Relaxed point defects in SnGe7Te8 (R3m)

Each is one defect in a periodic cell, named by the atoms that it adds and removes. Nearby atoms may have rearranged, and its site needn't be the most stable one. Unless it was free, the lattice is the bulk crystal's, which may come from another functional.

Ag in place of one Sn atom (AgGe28Sn3Te32, charge -1), relaxed in r2SCAN+rVV10:
64
Lattice="-8.4153 -4.8586 7.2788 0 9.7171 7.2788 -8.4153 4.8586 -7.2788" pbc="T T T"
Te -8.42 7.126 -5.249
Ge -8.409 2.574 -3.747
Te -10.446 8.374 -1.721
Te -6.393 8.377 -1.723
Te -12.638 4.656 -1.625
Te -8.42 4.684 -1.642
Te -4.199 4.653 -1.624
Te -8.419 12.019 -1.637
Ge -12.656 0.183 -0.11
Ge -4.173 0.184 -0.112
Ge -8.415 7.447 -0.086
Sn -8.415 0.087 0.024
Ge -10.523 3.802 -0.023
Ge -6.306 3.801 -0.023
Te -10.494 13.236 1.946
Te -12.621 2.267 1.993
Te -4.216 2.27 1.992
Te -14.749 5.862 1.987
Te -10.515 5.886 2.008
Te -6.322 5.882 2.008
Te -2.085 5.862 1.985
Te -8.42 9.561 1.998
Te -6.337 13.237 1.955
Te -8.418 2.332 2.088
Te -12.616 9.636 2.096
Te -4.22 9.641 2.095
Ge -12.652 -2.34 3.61
Ge -8.415 -2.273 3.642
Ge -4.172 -2.346 3.608
Ge -14.739 1.368 3.586
Ge -10.53 1.385 3.624
Ge -6.298 1.385 3.621
Ge -2.089 1.37 3.587
Ge -12.641 5.012 3.585
Ge -8.411 4.964 3.621
Ge -4.186 5.014 3.585
Ge -10.517 8.68 3.628
Ge -6.309 8.68 3.629
Te -10.591 10.815 5.547
Te -6.251 10.815 5.542
Te -8.42 -0.149 5.63
Te -10.462 3.516 5.567
Te -6.379 3.519 5.566
Te -12.642 7.129 5.649
Te -4.2 7.129 5.645
Te -14.697 10.803 5.578
Te -2.136 10.804 5.584
Te -8.418 7.087 5.665
Ag -8.409 -4.675 7.243
Ge -10.494 -1.098 7.244
Ge -6.331 -1.098 7.242
Ge -8.416 2.604 7.216
Sn -12.619 2.51 7.297
Sn -4.211 2.51 7.293
Ge -10.528 6.244 7.282
Ge -6.3 6.246 7.282
Ge -14.764 6.263 7.263
Ge -2.065 6.262 7.255
Te -8.418 4.694 9.263
Te -10.536 8.309 9.3
Te -6.302 8.313 9.302
Ge -8.41 0.081 10.918
Ge -6.325 3.861 10.947
Ge -10.503 3.864 10.952
